Relaxed structures: amorphous SiO2/HfO2 with an oxide layer of 75% La and 25% Sr

Each slab has the added oxide between SiO2 below and HfO2 above. Learned potentials melted, quenched and relaxed it. DFT then relaxed only its middle, for up to 12 steps.

A slab (Hf24La6O107Si24Sr2), relaxed in r2SCAN:
163
Lattice="10.5 0 0 0 10.5 0 0 0 30" pbc="T T F"
O 5.676 0.878 5.456
O 5.989 3.707 5.588
O 4.788 8.552 5.672
O 7.83 5.786 5.864
O 5.156 6.067 6.219
Si 5.959 2.256 6.339
O -0.001 6.681 6.311
Si 5.198 10.013 6.275
Si 6.423 5.077 6.365
O 2.629 6.923 6.351
Si 4.192 7.309 6.578
O 2.158 2.069 6.733
O 1.403 4.589 6.728
Si 8.938 6.659 6.719
O 8.448 8.192 6.712
O 8.978 0.225 6.947
O 3.774 10.405 6.945
O 7.445 2.252 6.962
Si 1.363 6.176 7.051
O 10.113 2.678 7.254
O 6.44 9.789 7.297
O 4.737 2.256 7.439
Si 1.163 3.161 7.414
Si 3.377 1.341 7.529
Si 8.029 9.513 7.504
Si 8.837 1.728 7.559
O 6.666 4.734 7.959
O 8.926 6.031 8.229
O 4.245 7.67 8.176
O 1.363 6.406 8.679
O 6.693 7.176 8.8
Si 7.486 5.762 8.913
O 2.813 1.052 9.026
O 1.645 3.34 8.97
O 8.263 9.516 9.115
O 8.643 1.626 9.167
Si 5.213 7.354 9.416
Sr 6.043 3.125 9.619
Si 2.401 2.332 9.981
Si 8.606 0.233 10.12
O 4.75 5.88 10.086
O 7.5 4.99 10.299
Si 1.034 6.63 10.267
O 3.771 2.889 10.576
O 1.004 8.249 10.56
O 5.241 8.44 10.583
O 10.218 5.972 10.823
O 10.006 10.42 10.81
O 1.342 1.934 11.114
O 2.328 6.072 11.129
O 7.396 0.332 11.198
Si 3.894 5.806 11.48
Si 0.409 9.317 11.605
O 5.752 2.249 11.722
Si 7.102 1.522 12.312
O 8.272 2.555 12.258
La 8.978 4.817 12.345
O 1.633 10.132 12.296
Si 4.35 2.831 12.403
O 3.969 4.435 12.369
Si 1.783 1.22 12.494
O 4.293 6.837 12.641
O 3.34 1.565 12.748
O 0.759 4.237 12.83
O 10.047 8.68 12.789
La 5.553 8.679 12.862
O 7.616 7.838 13.327
O 6.488 0.742 13.63
O 0.962 1.755 13.78
La 2.03 6.055 13.945
Si 9.13 7.911 13.889
O 5.013 2.91 13.968
Si 0.522 3.324 14.131
O 9.788 6.417 14.119
O 9.499 3.485 14.566
O 2.641 8.079 14.568
Si 5.671 1.677 14.8
O 1.534 3.867 15.297
O 9.349 8.45 15.417
O 4.646 0.87 15.72
O 6.76 2.204 15.856
Sr 2.179 1.249 16.065
O 7.916 5.475 16.227
O 10.1 0.851 16.269
O 1.099 6.545 16.297
O 4.923 8.051 16.28
O 3.449 5.733 16.359
Hf 9.55 6.511 16.42
Hf 2.893 7.873 16.477
O 7.2 9.483 16.496
La 8.893 2.884 16.73
O 1.907 9.586 17.049
La 5.79 5.373 17.095
Hf 9.153 9.884 17.07
Hf 1.833 4.801 17.265
Si 5.935 8.863 17.271
Hf 5.89 1.388 17.704
O 1.789 2.9 17.779
O 10.209 4.843 17.9
O 9.434 7.781 17.945
O 8.081 0.873 18.026
O 6.994 3.468 18.069
O 5.189 10.031 18.09
O 4.505 2.751 18.21
O 6.425 7.671 18.302
O 2.679 7.797 18.656
Hf 1.731 9.691 19.03
O 10.165 9.893 19.035
O 2.73 5.053 19.095
O 5.762 5.402 19.433
O 2.527 0.854 19.511
Hf 2.782 2.818 19.567
O 6.287 1.45 19.748
Hf 6.228 3.458 19.923
Hf 9.737 7.801 19.939
Hf 9.864 4.627 20.061
O 8.438 6.174 20.098
O 0.566 6.204 20.234
Hf 6.421 7.078 20.189
La 8.296 0.661 20.337
Hf 2.659 6.701 20.292
O 0.914 3.364 20.543
O 8.216 3.313 20.601
O 1.173 8.485 20.637
O 7.984 8.659 20.615
O 4.386 3.317 20.729
O 4.514 7.604 20.69
O 2.779 4.771 22.276
O 6.277 4.774 22.276
O 9.77 4.775 22.277
O 2.778 10.021 22.277
O 6.278 10.024 22.278
O 9.771 10.026 22.278
O 2.783 2.245 22.468
O 6.283 2.248 22.474
O 9.782 2.249 22.474
O 2.784 7.495 22.469
O 6.284 7.498 22.474
O 9.781 7.5 22.474
Hf 1.033 3.361 22.76
Hf 4.532 3.362 22.761
Hf 8.031 3.365 22.763
Hf 1.033 8.611 22.761
Hf 4.534 8.612 22.762
Hf 8.031 8.615 22.765
Hf 2.783 0.776 23.86
Hf 6.282 0.777 23.863
Hf 9.781 0.779 23.863
Hf 2.783 6.025 23.859
Hf 6.283 6.025 23.862
Hf 9.781 6.028 23.862
O 1.029 4.732 24.229
O 4.532 4.731 24.232
O 8.027 4.735 24.235
O 1.029 9.982 24.23
O 4.533 9.982 24.233
O 8.028 9.986 24.238
O 1.035 1.923 24.287
O 4.53 1.924 24.288
O 8.034 1.927 24.289
O 1.035 7.173 24.286
O 4.532 7.173 24.288
O 8.034 7.176 24.29

A slab (Hf24La6O107Si24Sr2), relaxed in r2SCAN:
163
Lattice="10.5 0 0 0 10.5 0 0 0 29" pbc="T T F"
O 8.543 4.627 5.237
O 1.223 1.496 5.268
O 0.797 4.043 5.261
O 10.306 6.548 5.259
O 5.775 4.204 5.498
O 3.434 2.932 5.552
O 0.224 9.252 5.597
Si 10.056 5 5.741
Si 1.808 2.898 5.877
Si 1.114 0.074 6.049
Si 7.151 4.893 6.061
O 6.842 6.506 6.093
O 2.092 7.518 6.089
Si 0.482 7.724 6.141
O 2.669 10.062 6.103
O 4.549 8.046 6.399
Si 4.738 3.371 6.455
Si 3.081 8.616 6.737
Si 5.918 7.465 7.03
O 5.706 2.26 7.225
O 0.391 0.531 7.418
O 10.038 4.964 7.373
O 1.788 3.089 7.515
O 7.397 4.171 7.508
O 6.677 8.809 7.512
O 8.363 1.619 7.603
O 4.088 4.281 7.651
O 0.072 7.45 7.717
Si 7.131 2.637 7.992
Si 9.507 0.617 8.225
O 5.611 6.534 8.322
O 2.691 8.867 8.302
O 8.942 9.605 8.33
Si 2.647 4.184 8.387
O 1.87 5.605 8.377
Si 0.286 5.98 8.397
Si 7.537 9.067 8.858
O 6.866 2.568 9.602
Si 6.636 6.424 9.635
O 7.7 7.657 9.61
O 9.851 1.12 9.706
O 7.627 5.179 9.836
O 6.759 10.074 9.832
O 2.405 3.622 9.865
O 10.198 5.982 9.885
Si 2.953 8.717 9.909
O 3.269 7.152 10.266
O 4.224 9.628 10.497
O 9.535 3.558 10.569
Si 9.03 5.077 10.652
O 1.678 9.146 10.77
Si 9.673 2.004 11.049
O 5.735 6.553 10.954
Si 5.708 10.085 11.078
Si 6.779 2.308 11.221
Si 2.557 3.887 11.425
Si 4.195 6.483 11.41
O 5.624 1.162 11.486
O 3.835 4.909 11.563
O 8.21 1.647 11.733
O 0.377 1.743 12.025
O 3.066 2.538 12.084
O 8.976 5.741 12.09
Sr 0.182 7.508 12.059
O 6.475 3.536 12.216
O 1.394 4.652 12.303
O 6.248 9.204 12.316
La 2.153 0.349 12.369
O 4.031 7.176 12.831
O 0.25 9.553 13.367
La 4.511 3.424 13.7
O 4.012 9.872 13.776
Sr 7.877 4.789 13.895
Hf 5.298 8.313 13.901
Si 1.264 4.854 13.951
O 0.57 6.275 14.255
O 6.578 6.774 14.527
O 2.481 1.853 14.643
O 0.335 3.617 14.587
O 2.679 4.82 14.729
O 5.656 1.87 14.841
Si 0.309 9.869 14.936
La 7.731 0.623 15.07
O 0.04 1.035 15.109
Si 1.074 2.297 15.285
O 1.721 9.342 15.51
O 5.643 4.469 15.568
O 4.253 7.533 15.617
O 6.29 9.256 15.724
La 3.858 0.252 15.812
O 8.052 2.875 15.833
O 9.521 9.312 15.774
La 2.074 7.06 16.068
Hf 5.762 6.327 16.283
Hf 6.162 2.873 16.73
O 1.283 2.712 16.858
O 6.076 0.923 17
O 7.603 5.704 17.29
La 9.422 4.018 17.419
O 4.075 5.397 17.543
O 8.199 0.237 17.622
O 4.235 2.508 17.62
O 1.13 5.202 17.632
O 0.784 0.05 17.739
Hf 9.728 9.362 17.846
Hf 6.33 9.534 17.776
O 0.071 7.583 17.918
Hf 2.698 3.867 17.958
O 4.325 9.966 18.026
O 5.681 7.5 18.14
O 7.233 3.001 18.469
O 7.968 8.409 18.665
O 2.593 7.542 18.84
O 9.78 2.472 19.084
Hf 7.664 6.494 19.14
Hf 4.161 1.038 19.228
Hf 0.955 6.438 19.24
Hf 4.239 6.52 19.232
Hf 0.885 1.206 19.284
Hf 8.028 1.395 19.289
O 2.479 2.485 19.369
O 9.482 5.542 19.595
O 6.167 0.274 19.684
O 2.646 5.121 19.746
O 6.045 5.489 19.808
O 9.644 10.451 19.783
O 2.562 0.028 19.852
O 0.83 1.245 21.401
O 4.336 1.242 21.396
O 7.841 1.242 21.396
O 0.839 6.497 21.41
O 4.346 6.497 21.401
O 7.84 6.495 21.405
O 0.837 3.971 21.599
O 4.34 3.968 21.587
O 7.839 3.967 21.596
O 0.835 9.217 21.602
O 4.336 9.217 21.595
O 7.84 9.214 21.597
Hf 2.59 5.087 21.886
Hf 6.09 5.086 21.884
Hf 9.587 5.087 21.892
Hf 2.586 10.334 21.884
Hf 6.088 10.331 21.879
Hf 9.586 10.334 21.885
Hf 0.836 2.499 22.986
Hf 4.338 2.499 22.978
Hf 7.837 2.494 22.982
Hf 4.339 7.748 22.988
Hf 7.838 7.747 22.992
Hf 0.837 7.75 22.995
O 6.089 1.203 23.348
O 2.586 1.207 23.352
O 9.583 1.204 23.359
O 2.591 3.647 23.408
O 6.085 3.645 23.408
O 9.585 3.646 23.416
O 2.596 6.455 23.36
O 6.089 6.453 23.361
O 9.587 6.455 23.367
O 2.587 8.899 23.416
O 6.087 8.896 23.412
O 9.585 8.898 23.42

A slab (Hf24La6O107Si24Sr2), relaxed in r2SCAN:
163
Lattice="10.5 0 0 0 10.5 0 0 0 30" pbc="T T F"
O 5.078 5.465 5.516
O 4.267 8.167 5.462
O 4.216 2.88 5.59
O 3.462 0.288 5.705
O 9.48 2.924 5.902
O 1.594 2.156 5.984
O 6.843 3.628 5.954
Si 5.203 6.975 6.141
O 1.657 8.867 6.101
Si 5.261 3.991 6.215
O 6.788 7.422 6.244
Si 3.259 9.254 6.212
O 10.28 0.239 6.337
Si 3.172 1.799 6.261
O 8.656 5.58 6.425
Si 0.085 1.847 6.533
Si 8.335 3.964 6.529
O 9.494 8.159 6.473
Si 0.212 9.227 6.824
Si 8.275 7.118 6.905
O 4.516 6.729 7.581
O 4.916 3.97 7.828
O 3.715 9.208 7.783
O 3.427 1.845 7.872
O 0.013 2.103 8.135
O 8.313 3.641 8.11
O 0.502 9.185 8.443
O 8.092 7.309 8.525
Si 3.869 7.798 8.58
Si 4.4 2.756 8.801
Si 9.313 2.744 9.003
O 2.362 7.375 9.008
O 5.733 1.923 9.196
O 8.311 1.407 9.34
Si 1.144 8.236 9.618
O 10.36 7.314 9.909
O 4.766 8.175 9.87
O 3.695 3.444 10.036
Si 8.798 6.842 9.956
Si 6.854 1.249 10.104
O 9.082 5.272 10.124
O 6.551 10.153 10.22
O 9.911 3.07 10.439
O 1.402 4.737 10.366
Sr 9.176 9.729 10.449
Si 10.368 4.57 10.862
O 1.257 9.214 10.861
Si 5.177 9.401 10.915
O 4.038 0.021 11.125
Si 2.57 3.845 11.125
O 8.08 7.554 11.175
O 7.139 1.803 11.621
O 1.954 2.53 11.759
O 9.657 0.813 12.074
La 2.073 0.39 12.21
O 3.323 4.737 12.223
O 5.629 8.764 12.3
O 10.396 4.888 12.422
Si 8.448 1.662 12.633
O 8.658 3.127 13.244
La 6.794 7.167 13.329
Si 9.47 4.476 13.691
Si 3.689 5.331 13.675
O 3.016 6.845 13.696
O 5.287 5.485 13.899
O 7.856 0.827 13.975
O 8.402 5.619 14.015
O 10.194 10.001 14.515
O 2.158 9.198 14.637
O 1.789 1.228 14.845
Si 8.637 10.23 14.908
O 10.352 4.214 15.006
O 3.193 4.458 14.957
Si 2.998 7.828 14.981
O 7.706 8.928 15.026
La 5.83 2.091 15.336
Si 1.12 10.33 15.268
O 4.471 8.161 15.548
O 5.441 0.099 16.22
O 2.288 6.987 16.189
La 1.476 3.342 16.292
O 8.736 0.358 16.428
O 6.534 6.78 16.448
O 7.68 2.803 16.465
Sr 8.487 5.353 16.482
Hf 6.354 8.716 16.688
La 4.524 5.698 16.831
O 1.04 10.248 16.877
O 4.78 3.242 17.001
O 10.18 8.014 17.026
Si 8.714 1.861 17.253
O 10.219 2.331 17.373
La 3.465 10.248 17.637
Hf 1.077 6.804 17.791
O 10.38 5.21 17.893
O 2.511 5.13 18.111
Hf 9.855 9.655 18.061
O 4.933 8.47 18.198
O 7.803 8.916 18.208
O 2.733 1.855 18.535
O 8.297 1.214 18.676
O 2.253 8.288 18.677
O 7.907 4.934 18.804
O 5.381 0.978 18.885
Hf 4.609 2.781 18.961
O 4.816 4.871 19.328
O 10.004 8.38 19.605
O 0.813 0.022 19.692
Hf 9.768 4.881 19.824
O 0.993 6.338 20.02
O 0.917 3.586 20.073
Hf 2.648 5.037 20.102
Hf 7.011 1.03 20.204
Hf 1.671 1.775 20.232
Hf 4.747 8.337 20.161
Hf 7.915 8.327 20.205
O 6.163 2.921 20.324
Hf 6.735 4.912 20.322
O 6.254 6.989 20.273
Hf 1.393 8.594 20.394
O 6.194 9.647 20.473
O 3.346 3.077 20.707
O 3.278 9.819 20.66
O 8.714 3.44 20.788
O 8.717 6.442 20.786
O 3.455 6.801 20.785
O 8.587 10.182 20.806
O 2.135 1.391 22.373
O 7.385 1.388 22.374
O 2.135 4.888 22.375
O 7.383 4.89 22.375
O 2.135 8.39 22.372
O 7.385 8.385 22.373
O 4.663 1.39 22.574
O 9.915 1.387 22.573
O 4.663 4.892 22.573
O 9.913 4.884 22.574
O 4.664 8.39 22.572
O 9.914 8.387 22.571
Hf 3.552 3.141 22.858
Hf 8.802 3.135 22.859
Hf 3.552 6.641 22.858
Hf 8.803 6.636 22.858
Hf 3.552 10.139 22.858
Hf 8.803 10.138 22.858
Hf 0.891 1.385 23.961
Hf 6.138 1.388 23.96
Hf 0.889 4.884 23.961
Hf 6.138 4.89 23.962
Hf 0.888 8.386 23.959
Hf 6.14 8.388 23.96
O 2.186 3.137 24.331
O 7.433 3.137 24.33
O 2.187 6.639 24.332
O 7.437 6.641 24.332
O 2.186 10.137 24.331
O 7.435 10.141 24.33
O 4.992 3.142 24.386
O 10.245 3.135 24.386
O 4.995 6.642 24.385
O 10.246 6.636 24.383
O 4.994 10.138 24.385
O 10.245 10.136 24.385

A slab (Hf24La6O107Si24Sr2), relaxed in r2SCAN:
163
Lattice="10.5 0 0 0 10.5 0 0 0 30" pbc="T T F"
O 6.141 0.869 5.497
O 4.824 8.987 5.618
O 6.362 3.542 5.724
O 5.346 5.989 5.676
O 8.602 1.873 5.784
O 3.577 0.885 6.118
Si 7.016 2.098 6.124
Si 4.957 0.007 6.225
O 10.083 3.88 6.247
O 0.947 1.643 6.258
O 9.335 6.486 6.308
Si 5.143 7.518 6.285
O 1.465 5.712 6.352
Si 9.977 2.309 6.593
Si 5.979 4.816 6.654
Si 10.425 5.354 6.804
O 6.708 7.78 6.766
Si 2.174 0.802 6.938
O 1.809 9.721 6.91
O 3.753 7.246 7.148
Si 7.979 6.825 7.184
O 7.331 5.355 7.373
Si 2.366 6.455 7.502
O 6.782 2.084 7.737
O 5.356 10.391 7.823
O 5.014 4.557 7.934
O 1.222 7.476 8.048
O 9.706 1.882 8.14
Si 1.21 9.049 8.257
O 10.347 5.186 8.419
O 2.41 1.189 8.534
O 8.545 7.534 8.503
O 10.334 9.829 8.533
Si 6.513 0.741 8.594
O 2.702 5.34 8.629
O 7.905 10.429 8.613
Si 9.359 0.531 8.974
Si 4.13 4.897 9.25
O 2.073 9.424 9.624
O 6.35 7.293 9.775
O 4.021 3.342 9.907
Si 2.348 0.486 9.956
O 6.015 1.373 10.023
Si 7.986 7.214 9.976
Si 10.166 5.141 10.055
O 8.659 5.779 10.384
O 9.254 1.035 10.524
O 10.133 3.545 10.482
O 4.606 5.69 10.565
O 1.236 1.312 10.74
Si 4.678 2.067 10.675
O 3.696 0.754 10.794
O 0.773 5.867 10.94
Si 5.302 7.147 11.031
Si 10.373 2.087 11.097
O 8.318 8.354 11.079
O 4.053 8.008 11.442
O 4.998 2.503 12.208
O 6.347 7.052 12.295
La 2.571 5.776 12.443
Si 7.553 8.218 12.531
O 10.36 2.097 12.707
O 6.837 9.528 13.112
O 2.53 2.132 13.264
Sr 7.238 1.401 13.388
Sr 3.484 9.483 13.357
O 1.037 4.29 13.647
O 8.491 7.563 13.632
Si 4.109 2.429 13.655
Si 1.027 2.686 13.754
O 2.561 7.238 13.913
O 8.108 3.693 14.229
La 9.523 5.6 14.321
O 4.847 1.177 14.357
O 4.24 3.855 14.37
O 0.576 2.083 15.16
La 6.479 7.986 15.411
O 0.649 8.814 15.534
O 4.404 8.93 15.527
O 2.599 0.239 15.619
O 8.06 1.695 15.824
Si 8.073 3.344 15.814
Hf 0.707 0.238 16.05
O 5.129 6.235 16.095
O 8.316 6.665 16.122
O 0.4 6.204 16.164
La 2.71 7.354 16.286
Hf 4.418 0.357 16.431
Hf 4.625 4.314 16.399
O 9.056 9.91 16.43
O 6.744 3.924 16.511
O 9.395 3.999 16.5
O 6.462 10.268 16.476
O 2.675 4.842 16.768
Hf 9.817 7.913 16.826
Si 7.875 0.437 16.887
O 4.447 2.306 16.984
Hf 0.762 4.484 17.325
O 0.845 0.267 17.933
O 0.851 7.873 18.107
La 7.338 5.604 18.267
O 8.302 7.882 18.334
O 7.99 0.955 18.392
O 4.175 10.45 18.425
O 1.1 2.863 18.473
O 5.04 4.629 18.498
O 4.187 7.472 18.716
O 0.639 5.316 19.138
O 8.233 3.892 19.299
La 4.293 2.317 19.395
Hf 0.886 0.324 19.85
Hf 4.291 5.824 19.934
Hf 4.306 9.056 19.86
Hf 8.006 2.171 19.998
Hf 0.834 7.589 20.037
O 6.259 9.264 20.134
O 3.028 4.189 20.227
Hf 8.136 8.562 20.178
O 2.201 9.325 20.153
O 9.928 9.445 20.171
Hf 1.183 3.648 20.253
O 6.101 6.408 20.508
O 2.316 1.632 20.553
O 6.162 1.704 20.56
O 9.885 1.69 20.569
O 2.574 6.734 20.633
O 9.484 6.921 20.604
O 0.868 2.843 22.208
O 4.362 2.845 22.206
O 7.87 2.842 22.205
O 0.867 8.092 22.203
O 4.362 8.095 22.203
O 7.87 8.093 22.2
O 0.871 0.316 22.397
O 4.37 0.32 22.397
O 7.871 0.318 22.398
O 0.873 5.565 22.398
O 4.37 5.569 22.398
O 7.872 5.567 22.392
Hf 2.62 1.437 22.69
Hf 6.121 1.435 22.689
Hf 9.622 1.434 22.69
Hf 2.62 6.686 22.689
Hf 6.122 6.684 22.684
Hf 9.623 6.684 22.685
Hf 0.871 4.099 23.792
Hf 4.37 4.102 23.789
Hf 7.872 4.101 23.785
Hf 0.87 9.348 23.787
Hf 7.871 9.347 23.785
Hf 4.37 9.351 23.787
O 2.622 0.001 24.216
O 2.619 2.809 24.162
O 6.12 2.81 24.157
O 9.621 2.807 24.16
O 9.62 5.25 24.214
O 2.623 5.252 24.219
O 6.124 5.25 24.212
O 2.618 8.059 24.158
O 6.121 8.058 24.152
O 9.62 8.056 24.155
O 6.12 10.499 24.215
O 9.621 10.497 24.217

A slab (Hf24La6O107Si24Sr2), relaxed in r2SCAN:
163
Lattice="10.5 0 0 0 10.5 0 0 0 29" pbc="T T F"
O 1.266 4.502 5.034
O 0.423 7.21 5.143
O 9.204 5.132 5.211
O 2.024 1.841 5.36
O 6.231 4.824 5.399
O 1.295 9.807 5.427
O 7.524 7.031 5.468
O 6.347 9.361 5.549
Si 0.225 5.643 5.599
O 9.134 9.117 5.582
O 3.734 3.728 5.743
Si 7.704 5.474 5.806
Si 2.143 3.384 5.863
Si 0.193 8.676 5.867
Si 7.675 8.526 6.029
O 3.873 10.435 5.951
Si 2.305 0.413 6.093
Si 4.957 4.532 6.428
Si 5.14 9.681 6.624
O 4.251 5.845 7.066
O 0.579 5.734 7.193
O 1.551 3.405 7.405
O 7.866 5.01 7.354
O 4.654 8.32 7.363
O 0.396 8.59 7.459
O 5.615 3.677 7.644
O 2.048 0.667 7.677
O 7.579 8.41 7.655
O 5.914 10.472 7.826
O 7.849 2.363 8.093
Si 7.139 3.821 8.174
Si 4.088 7.032 8.153
Si 1.022 4.642 8.317
O 2.556 7.418 8.504
Si 7.001 9.549 8.649
Si 1.189 8.236 8.807
O 10.438 1.366 9.038
O 8.284 10.472 8.967
Si 1.397 0.643 9.129
Si 8.785 1.496 9.151
O 2.375 4.954 9.28
O 10.339 4.339 9.362
O 4.591 6.536 9.597
O 1.472 9.618 9.601
O 7.102 4.377 9.663
Sr 8.78 6.296 9.733
O 0.252 7.355 9.736
O 6.426 9.071 10.087
O 2.327 1.408 10.227
Si 3.539 5.431 10.311
O 8.573 2.211 10.543
O 4.585 4.21 10.573
Si 6.146 4.37 10.991
O 4.678 0.27 11.159
Si 6.054 9.95 11.444
Si 3.237 0.958 11.537
La 10.432 2.739 11.589
O 7.222 0.469 11.843
O 6.677 5.657 11.751
O 3.06 5.913 11.782
O 6.34 3.061 11.916
O 0.08 0.57 12.096
O 2.545 10.162 12.313
O 3.14 2.253 12.45
Si 7.245 1.908 12.647
O 5.923 8.825 12.636
Si 1.021 10.211 13.012
O 8.623 2.628 13.11
O 0.78 8.617 13.203
La 3.256 7.974 13.331
La 2.902 4.189 13.604
O 8.324 7.681 13.743
Sr 7.196 4.829 13.87
O 6.358 1.632 13.976
Si 6.856 8.367 13.953
O 0.833 2.988 14.178
Hf 10.35 7.039 14.185
O 9.589 5.164 14.258
O 1.802 6.346 14.323
O 1.257 0.335 14.503
O 5.907 7.114 14.543
O 7.059 9.603 14.989
O 3.896 9.274 15.074
Si 1.337 1.773 15.225
O 4.539 4.564 15.226
O 2.815 2.298 15.648
Hf 9.711 3.571 15.56
O 7.85 3.062 15.741
Hf 6.869 1.276 15.857
O 10.282 7.64 15.983
Hf 5.198 6.209 16.248
O 0.203 1.915 16.372
Si 4.017 9.097 16.662
O 3.773 7.414 16.825
La 8.27 8.577 16.827
Hf 3.984 3.318 16.965
O 8.277 0.596 17.091
O 5.549 2.045 17.073
O 10.07 4.642 17.155
O 6.694 6.874 17.315
O 5.451 9.596 17.341
O 2.772 9.675 17.534
La 1.275 6.614 17.567
O 2.443 4.549 17.668
O 5.363 4.796 17.734
O 9.643 9.556 18.45
O 9.53 6.652 18.587
Hf 9.377 1.12 18.746
O 8.317 2.886 18.776
O 3.711 2.664 18.889
Hf 9.485 4.541 19.11
O 0.349 2.812 19.2
Hf 5.972 6.392 19.258
Hf 5.936 9.557 19.387
La 6.088 2.942 19.477
Hf 2.104 3.705 19.49
O 4.776 7.989 19.459
O 1.194 8.072 19.474
O 7.475 8.168 19.511
Hf 2.378 9.693 19.48
Hf 9.619 8.172 19.789
O 0.841 0.33 19.92
O 7.657 0.5 19.884
O 0.826 5.301 19.889
O 7.624 5.274 19.917
O 4.275 0.128 19.972
O 4.453 5.311 20.027
O 2.524 4.149 21.572
O 6.028 4.14 21.575
O 9.524 4.144 21.572
O 2.519 9.395 21.571
O 6.026 9.391 21.577
O 9.516 9.394 21.575
O 2.525 1.419 21.773
O 6.025 1.416 21.78
O 9.522 1.419 21.775
O 2.522 6.671 21.757
O 6.021 6.665 21.765
O 9.52 6.669 21.761
Hf 0.771 5.554 22.049
Hf 0.771 0.305 22.061
Hf 4.272 0.305 22.067
Hf 7.773 0.302 22.068
Hf 7.772 5.55 22.055
Hf 4.27 5.552 22.055
Hf 2.525 2.891 23.157
Hf 6.026 2.887 23.162
Hf 9.526 2.89 23.159
Hf 2.521 8.135 23.151
Hf 6.023 8.132 23.155
Hf 9.521 8.133 23.154
O 0.773 4.179 23.523
O 4.272 4.178 23.527
O 7.776 4.177 23.53
O 0.767 9.424 23.526
O 4.267 9.423 23.529
O 7.77 9.421 23.535
O 0.776 1.739 23.588
O 4.274 1.739 23.594
O 7.776 1.737 23.596
O 0.772 6.983 23.577
O 4.269 6.983 23.581
O 7.771 6.981 23.582

A slab (Hf24La6O107Si24Sr2), relaxed in r2SCAN:
163
Lattice="10.5 0 0 0 10.5 0 0 0 30" pbc="T T F"
O 4.432 2.27 5.416
O 1.666 3.479 5.533
O 6.175 0.134 5.702
O 7.003 2.709 5.834
O 9.395 3.806 5.76
Si 5.783 1.675 6.143
Si 3.135 2.977 6.149
O 8.606 9.774 6.085
O 7.207 5.324 6.376
O 6.801 7.912 6.358
O 0.163 8.031 6.408
Si 0.353 3.848 6.484
Si 7.929 3.869 6.487
Si 7.053 9.508 6.528
O 0.58 0.2 6.642
O 3.737 4.37 6.714
Si 10.016 9.482 6.825
O 2.503 6.864 6.861
O 0.433 5.36 7.101
O 2.725 1.775 7.155
Si 6.63 6.561 7.263
Si 0.928 6.899 7.314
Si 3.577 5.791 7.46
Si 1.262 1.297 7.644
O 0.365 2.667 7.631
O 5.041 6.431 7.552
O 5.627 1.62 7.778
O 8.175 3.65 8.073
O 6.676 9.743 8.101
O 9.646 9.429 8.393
O 7.392 6.573 8.708
Si 6.426 0.661 8.835
O 2.892 5.455 8.892
O 0.65 7.372 8.869
O 1.536 0.612 9.073
O 7.923 1.244 9.098
Si 8.007 2.856 9.437
Si 10.194 8.451 9.592
O 2.366 3.064 9.798
O 5.511 0.396 10.14
O 9.385 2.985 10.225
O 6.693 3.47 10.182
Si 2.84 4.569 10.23
Si 8.055 6.519 10.191
Si 1.925 1.614 10.348
O 8.806 7.994 10.371
O 9.361 5.593 10.588
O 0.693 8.912 10.819
O 3.461 9.246 10.839
O 4.343 4.619 10.9
O 6.762 6.022 11.044
O 1.525 5.061 11.073
Si 4.354 0.059 11.223
O 3.194 1.203 11.248
Si 5.984 4.549 11.234
O 0.663 1.565 11.375
Si 9.812 2.455 11.69
Si 0.026 5.203 11.676
Si 2.165 8.667 11.674
O 2.639 7.159 12.066
O 8.69 1.565 12.367
O 10.192 3.824 12.466
O 4.936 0.1 12.719
O 6.284 4.103 12.713
O 0.008 6.298 12.88
La 9.732 9.94 12.897
O 1.778 9.426 13.025
O 7.55 9.709 13.318
La 6.642 2.214 13.892
Hf 3.122 6.888 13.986
Sr 2.795 0.844 14.225
O 0.31 1.123 14.152
O 4.247 2.809 14.248
O 4.313 8.278 14.315
Hf 5.888 9.533 14.285
Si 10.434 6.419 14.514
O 9.281 7.565 14.707
O 1.412 6.978 15.012
O 3.808 5.326 15.136
O 10.123 5.147 15.414
O 5.662 0.53 15.472
Si 4.364 3.779 15.52
O 8.421 2.199 15.578
O 6.801 8.207 15.589
Si 8.409 8.37 15.847
O 9.068 9.847 15.774
Hf 10.093 1.018 15.896
O 5.941 3.748 16.043
O 1.577 0.207 16.449
O 3.359 3.272 16.733
La 8.571 4.116 16.77
O 3.347 7.908 17.003
La 2.171 5.733 17.281
O 8.48 7.726 17.327
O 10.315 2.36 17.437
Sr 5.835 1.707 17.734
La 5.683 7.347 17.718
Hf 2.09 9.193 17.705
O 0.646 7.813 18.091
O 3.694 0.134 18.448
La 2.088 1.969 18.384
O 0.028 5.254 18.456
O 4.18 5.88 18.505
O 7.551 5.792 18.648
O 7.761 0.351 18.681
O 0.408 0.107 18.795
Hf 9.422 6.921 18.885
O 8.053 3.124 19.009
Hf 9.366 1.615 19.162
O 2.384 4.046 19.218
O 5.764 8.733 19.613
O 5.484 3.525 19.736
O 2.365 8.718 19.824
O 0.27 2.704 20.101
Hf 7.209 4.581 20.213
Hf 4.043 4.879 20.193
O 9.237 8.487 20.173
Hf 0.64 4.592 20.324
Hf 7.401 9.79 20.296
Hf 4.016 9.905 20.296
Hf 0.578 9.547 20.419
O 9.279 5.639 20.713
O 2.284 0.54 20.829
O 5.763 0.485 20.809
O 5.752 5.878 20.839
O 9.232 0.491 20.863
O 2.214 5.813 20.89
O 0.498 4.593 22.455
O 3.997 4.596 22.453
O 7.507 4.594 22.454
O 0.499 9.843 22.454
O 4.001 9.847 22.454
O 7.507 9.843 22.454
O 0.499 1.871 22.65
O 3.995 1.874 22.647
O 7.496 1.871 22.652
O 0.495 7.121 22.654
O 3.995 7.123 22.65
O 7.493 7.12 22.652
Hf 2.247 0.76 22.937
Hf 5.745 0.761 22.939
Hf 9.247 0.758 22.938
Hf 2.244 6.01 22.939
Hf 5.743 6.01 22.94
Hf 9.245 6.008 22.94
Hf 0.498 3.345 24.039
Hf 3.996 3.345 24.038
Hf 7.499 3.345 24.039
Hf 0.496 8.595 24.04
Hf 3.996 8.596 24.039
Hf 7.496 8.594 24.039
O 2.246 4.641 24.412
O 5.747 4.639 24.409
O 9.249 4.639 24.414
O 2.246 9.89 24.41
O 5.748 9.89 24.409
O 9.248 9.888 24.412
O 2.248 2.199 24.464
O 5.744 2.2 24.463
O 9.248 2.199 24.461
O 5.742 7.449 24.467
O 9.243 7.448 24.464
O 2.247 7.45 24.465
